Relaxed point defects in Ho6WO12 (R-3)

Each is one defect in a periodic cell, named by the atoms that it adds and removes. Nearby atoms may have rearranged, and its site needn't be the most stable one. Unless it was free, the lattice is the bulk crystal's, which may come from another functional.

N in place of one O atom (Ho24NO47W4, charge -1), loosely relaxed in r2SCAN:
76
Lattice="-4.8483 -8.3975 0 4.8483 -8.3975 0 0 -5.5983 12.3313" pbc="T T T"
W -0.002 -0.013 0.003
Ho 0.831 -13.324 0.139
Ho -2.261 -10.851 0.204
Ho 1.43 -9.421 0.21
O -1.236 -12.799 0.616
O 2.007 -11.472 0.617
O -0.772 -9.327 0.62
O -3.785 -7.166 1.033
O 3.246 -8.122 1.059
O 0.542 -1.554 1.053
O -1.078 -6.83 2.043
O 1.594 -5.911 2.033
O -0.53 -4.059 2.036
O 0.772 -13.061 2.471
O -1.999 -10.929 2.469
O 1.223 -9.614 2.474
Ho -1.416 -12.988 2.844
Ho 2.269 -11.554 2.864
Ho -0.839 -9.058 2.868
W -0.002 -5.598 3.082
Ho 1.439 -14.999 3.283
Ho -4.013 -10.538 3.303
Ho 2.574 -8.062 3.29
O -0.771 -14.94 3.657
O 3.618 -9.997 3.693
O -2.853 -8.665 3.698
O 0.53 -7.142 4.123
O -1.597 -5.281 4.13
O 1.066 -4.37 4.13
O -1.052 -12.424 5.097
O 1.598 -11.486 5.111
O -0.545 -9.635 5.123
O 1.233 -15.177 5.531
O 2.837 -8.125 5.529
O -4.084 -10.261 5.55
Ho -0.848 -14.641 5.904
Ho 3.409 -10.179 5.965
Ho -2.596 -8.736 5.966
W -0.003 -11.189 6.167
Ho 2.578 -13.637 6.41
Ho -3.429 -12.205 6.388
Ho 0.825 -7.739 6.381
O -2.86 -14.267 6.749
O 4.075 -12.119 6.782
O -1.24 -7.189 6.776
O 0.552 -12.695 7.219
O -1.607 -10.897 7.194
O 1.061 -9.948 7.203
O -1.1 -18.038 8.203
O 1.65 -17.156 8.232
N -0.491 -15.246 8.15
O 2.849 -13.73 8.64
O -3.602 -12.425 8.608
O 0.767 -7.47 8.624
Ho -2.574 -14.35 9.022
Ho -1.448 -7.397 9.039
W -0.041 -16.66 9.145
Ho 4.062 -11.783 9.073
Ho 0.834 -13.357 9.474
Ho -2.321 -10.81 9.467
Ho 1.457 -9.406 9.462
O -1.239 -12.805 9.876
O 2.002 -11.468 9.87
O -0.756 -9.336 9.868
O 0.535 -18.507 10.278
O -1.611 -16.48 10.308
O 1.093 -15.579 10.327
O -0.575 -20.899 11.293
O 3.789 -15.25 11.291
O -3.255 -14.314 11.287
O 0.772 -13.069 11.729
O -1.972 -10.93 11.735
O 1.239 -9.603 11.721
Ho -1.436 -12.991 12.1
Ho 2.264 -11.548 12.108
Ho -0.827 -9.064 12.108

N in place of one O atom (Ho24NO47W4, charge +1), loosely relaxed in r2SCAN:
76
Lattice="-4.8483 -8.3975 0 4.8483 -8.3975 0 0 -5.5983 12.3313" pbc="T T T"
W 4.816 -8.376 0.028
Ho 0.859 -13.324 0.201
Ho -2.323 -10.808 0.257
Ho 1.431 -9.415 0.26
O -1.21 -12.745 0.551
O 2.035 -11.473 0.623
O -0.768 -9.354 0.633
O -3.777 -7.139 1.023
O 3.245 -8.077 1.068
O 0.493 -1.523 1.067
O 1.611 -5.869 2.023
O -0.489 -4.044 2.024
O -1.062 -6.841 2.061
O 0.778 -13.055 2.435
O -2.026 -10.938 2.461
O 1.247 -9.616 2.491
Ho -1.408 -12.981 2.833
Ho 2.298 -11.563 2.881
Ho -0.82 -9.079 2.873
W 0.021 -5.583 3.086
Ho 1.478 -14.99 3.24
Ho -4.027 -10.552 3.319
Ho 2.591 -8.061 3.319
O -0.76 -14.924 3.666
O 3.614 -10.009 3.741
O -2.852 -8.674 3.659
O 0.561 -7.124 4.133
O -1.585 -5.231 4.097
O 1.076 -4.38 4.165
O -1.068 -12.41 5.108
O -0.531 -9.664 5.104
O 1.606 -11.519 5.156
O 1.301 -15.134 5.431
O -4.052 -10.254 5.582
O 2.869 -8.121 5.553
Ho -2.553 -8.707 5.845
Ho -0.771 -14.67 5.875
Ho 3.437 -10.177 5.987
W -0.001 -11.202 6.163
Ho 2.584 -13.625 6.366
Ho -3.383 -12.209 6.387
Ho 0.861 -7.721 6.378
O 4.104 -12.126 6.788
O -1.207 -7.175 6.753
O -2.712 -14.277 6.889
O 0.493 -12.732 7.242
O -1.623 -10.837 7.224
O 1.055 -9.944 7.195
N 0.168 -15.729 7.891
O 1.37 -16.615 7.955
O -1.2 -18.104 8.368
O 2.851 -13.726 8.632
O 0.733 -7.481 8.626
O -3.635 -12.386 8.657
Ho 3.992 -11.856 9.044
Ho -1.413 -7.365 9.005
Ho -2.769 -14.288 9.121
W -0.126 -16.813 9.405
Ho 1.4 -9.436 9.421
Ho 0.878 -13.366 9.516
Ho -2.152 -10.975 9.488
O -0.825 -9.318 9.823
O -1.217 -12.932 9.857
O 1.954 -11.491 9.881
O 0.724 -18.348 10.158
O -1.705 -16.294 10.208
O 0.981 -15.617 10.423
O -0.543 -20.819 11.294
O 3.786 -15.188 11.255
O -3.253 -14.305 11.343
O -1.95 -10.958 11.717
O 1.242 -9.559 11.67
O 0.78 -13.07 11.751
Ho 2.255 -11.516 12.121
Ho -0.833 -9.047 12.097
Ho -1.418 -13.015 12.161

N in place of one O atom (Ho24NO47W4, charge +3), loosely relaxed in r2SCAN:
76
Lattice="-4.8483 -8.3975 0 4.8483 -8.3975 0 0 -5.5983 12.3313" pbc="T T T"
W 4.814 -8.36 0.047
Ho 0.854 -13.361 0.287
Ho -2.356 -10.818 0.314
Ho 1.479 -9.389 0.263
O -1.212 -12.75 0.573
O 1.977 -11.47 0.596
O -0.747 -9.375 0.583
O 3.236 -8.026 1.067
O -3.798 -7.162 1.064
O 0.461 -1.535 1.063
O -1.033 -6.835 2.036
O 1.614 -5.881 2.05
O -0.522 -4.033 2.054
O 1.276 -9.582 2.445
O 0.776 -13.052 2.475
O -2.021 -10.927 2.478
Ho -0.795 -9.081 2.816
Ho -1.425 -12.97 2.857
Ho 2.281 -11.547 2.882
W 0.015 -5.588 3.096
Ho 1.473 -14.991 3.268
Ho -4.043 -10.552 3.297
Ho 2.577 -8.028 3.318
O -2.821 -8.669 3.609
O -0.757 -14.913 3.681
O 3.604 -9.991 3.737
O -1.589 -5.262 4.114
O 0.536 -7.115 4.172
O 1.077 -4.366 4.157
O -1.084 -12.402 5.127
O -0.456 -9.709 5.062
O 1.633 -11.552 5.182
O 1.298 -15.178 5.481
O -4.025 -10.229 5.572
O 2.857 -8.109 5.572
Ho -2.45 -8.751 5.73
Ho -0.777 -14.634 5.83
Ho 3.437 -10.178 5.92
W 0.013 -11.203 6.164
Ho 2.593 -13.615 6.339
Ho -3.363 -12.194 6.357
Ho 0.876 -7.701 6.399
O 4.111 -12.098 6.79
O -1.247 -7.244 6.838
O -2.703 -14.268 6.912
O 0.49 -12.833 7.213
O -1.588 -10.83 7.225
O 1.061 -9.976 7.238
O 1.27 -16.798 7.746
N 0.18 -16.175 7.726
O -1.126 -17.939 8.296
O 2.868 -13.681 8.627
O -3.623 -12.322 8.656
O 0.761 -7.445 8.67
Ho 4.003 -11.868 9.016
Ho -2.789 -14.209 9.13
Ho -1.347 -7.293 9.071
Ho 0.918 -13.183 9.489
Ho -2.136 -10.969 9.511
Ho 1.303 -9.402 9.479
W -0.191 -16.895 9.587
O -1.201 -12.904 9.841
O -0.864 -9.279 9.843
O 2.034 -11.393 9.878
O 0.972 -15.532 10.056
O 0.636 -18.366 10.276
O -1.712 -16.368 10.363
O -0.529 -20.843 11.273
O 3.701 -15.193 11.309
O -3.269 -14.305 11.343
O 0.803 -13.07 11.702
O -1.976 -10.962 11.717
O 1.209 -9.574 11.704
Ho -1.39 -13.015 12.157
Ho 2.274 -11.513 12.163
Ho -0.853 -9.041 12.157

N in place of one O atom (Ho24NO47W4, atomic moments summing to 0.7 μB), loosely relaxed in r2SCAN:
76
Lattice="-4.8483 -8.3975 0 4.8483 -8.3975 0 0 -5.5983 12.3313" pbc="T T T"
Ho 0.84 -13.346 0.199
Ho -2.27 -10.85 0.217
Ho 1.429 -9.415 0.219
O -1.228 -12.796 0.608
O 1.999 -11.47 0.602
O -0.769 -9.333 0.611
O 3.245 -8.108 1.043
O -3.777 -7.177 1.033
O 0.532 -1.552 1.047
O -1.074 -6.835 2.037
O 1.596 -5.911 2.031
O -0.534 -4.062 2.035
O 0.776 -13.07 2.463
O -2.003 -10.93 2.462
O 1.228 -9.612 2.462
Ho -1.423 -12.987 2.842
Ho 2.269 -11.556 2.86
Ho -0.836 -9.062 2.866
W -0.002 -5.602 3.081
Ho 1.441 -15.011 3.284
Ho -4.016 -10.543 3.3
Ho 2.574 -8.06 3.286
O -0.768 -14.942 3.646
O 3.614 -10.002 3.69
O -2.847 -8.673 3.7
O 0.529 -7.145 4.122
O -1.599 -5.288 4.126
O 1.068 -4.375 4.129
O -1.056 -12.418 5.092
O 1.598 -11.505 5.117
O -0.536 -9.646 5.128
O 1.23 -15.189 5.536
O 2.834 -8.13 5.527
O -4.081 -10.268 5.552
Ho -0.851 -14.64 5.872
Ho 3.411 -10.187 5.94
Ho -2.59 -8.744 5.953
W -0.003 -11.198 6.163
Ho 2.576 -13.643 6.383
Ho -3.427 -12.21 6.375
Ho 0.826 -7.745 6.376
O -2.843 -14.272 6.773
O 4.075 -12.123 6.78
O -1.241 -7.193 6.779
O 0.53 -12.739 7.217
O -1.602 -10.906 7.201
O 1.066 -9.967 7.21
N -0.519 -15.341 8.128
O -1.084 -18.034 8.2
O 1.647 -17.159 8.238
O 2.843 -13.725 8.635
O -3.611 -12.406 8.62
O 0.776 -7.47 8.628
Ho -2.606 -14.318 9.03
Ho 4.031 -11.845 9.041
Ho -1.427 -7.391 9.03
W 0.014 -16.829 9.258
Ho 0.849 -13.283 9.483
Ho -2.272 -10.84 9.465
Ho 1.432 -9.404 9.467
O -1.233 -12.802 9.866
O 2.014 -11.455 9.872
O -0.762 -9.332 9.865
O 0.547 -18.447 10.294
O -1.587 -16.523 10.303
O 1.07 -15.56 10.264
O -0.55 -20.882 11.283
O 3.78 -15.241 11.28
O -3.248 -14.322 11.284
O 0.774 -13.067 11.72
O -1.984 -10.933 11.722
O 1.237 -9.604 11.719
Ho -1.436 -12.993 12.113
Ho 2.271 -11.545 12.122
Ho -0.829 -9.064 12.115
W -0.005 -5.612 12.329

N in place of one O atom (Ho24NO47W4, charge +2, atomic moments summing to 0.7 μB), loosely relaxed in r2SCAN:
76
Lattice="-4.8483 -8.3975 0 4.8483 -8.3975 0 0 -5.5983 12.3313" pbc="T T T"
W 4.81 -8.376 0.029
Ho 0.856 -13.357 0.254
Ho -2.342 -10.818 0.289
Ho 1.443 -9.403 0.253
O -1.21 -12.751 0.566
O 1.998 -11.471 0.598
O -0.761 -9.366 0.607
O -3.789 -7.16 1.042
O 3.236 -8.056 1.059
O 0.471 -1.534 1.061
O 1.615 -5.873 2.035
O -0.51 -4.042 2.035
O -1.05 -6.841 2.052
O 0.781 -13.054 2.456
O -2.022 -10.931 2.471
O 1.262 -9.596 2.458
Ho -1.414 -12.973 2.848
Ho 2.288 -11.551 2.874
Ho -0.808 -9.08 2.851
W 0.019 -5.585 3.09
Ho 1.481 -14.993 3.25
Ho -4.03 -10.549 3.311
Ho 2.588 -8.044 3.313
O -2.833 -8.672 3.645
O -0.756 -14.918 3.668
O 3.61 -10 3.733
O 0.556 -7.121 4.146
O -1.581 -5.243 4.106
O 1.079 -4.373 4.158
O -1.073 -12.404 5.119
O -0.5 -9.678 5.09
O 1.614 -11.523 5.16
O 1.307 -15.15 5.444
O -4.04 -10.248 5.569
O 2.875 -8.112 5.558
Ho -0.768 -14.644 5.846
Ho -2.514 -8.725 5.806
Ho 3.444 -10.175 5.947
W 0.009 -11.197 6.164
Ho 2.596 -13.621 6.348
Ho -3.368 -12.201 6.371
Ho 0.875 -7.713 6.384
O 4.109 -12.11 6.789
O -1.214 -7.194 6.78
O -2.702 -14.273 6.9
O 0.496 -12.773 7.229
O -1.608 -10.831 7.225
O 1.059 -9.957 7.219
N 0.206 -15.897 7.81
O 1.298 -16.705 7.906
O -1.149 -18.016 8.327
O 2.857 -13.705 8.63
O 0.741 -7.463 8.648
O -3.629 -12.361 8.658
Ho 3.998 -11.862 9.024
Ho -1.387 -7.336 9.015
Ho -2.778 -14.254 9.123
W -0.159 -16.896 9.516
Ho 0.903 -13.245 9.505
Ho -2.143 -10.978 9.498
Ho 1.344 -9.416 9.455
O -1.211 -12.92 9.849
O -0.847 -9.3 9.83
O 2.002 -11.434 9.882
O 0.683 -18.379 10.236
O 0.937 -15.552 10.238
O -1.713 -16.376 10.308
O -0.535 -20.832 11.282
O 3.74 -15.194 11.271
O -3.262 -14.311 11.339
O 0.787 -13.064 11.728
O -1.963 -10.963 11.717
O 1.22 -9.574 11.694
Ho 2.266 -11.517 12.147
Ho -0.846 -9.046 12.125
Ho -1.41 -13.018 12.162
